Relaxed structures: NaZnHBr2

In NaZnHBr2, every Zn atom was replaced by Mg or Cd. Each began in the structure of NaZnHBr2, and the atoms and the lattice relaxed within its symmetry.

NaCdHBr2 (Pmmm), held on the lattice of NaZnHBr2, relaxed in PBEsol (VASP):
{"group": "Pmmm", "cell": {"a": 3.512, "b": 3.737, "c": 7.394}, "sites": [["Br", "2s", 0.5, 0, 0.2809], ["Cd", "1f", 0.5, 0.5, 0], ["H", "1e", 0, 0.5, 0], ["Na", "1g", 0, 0.5, 0.5]]}
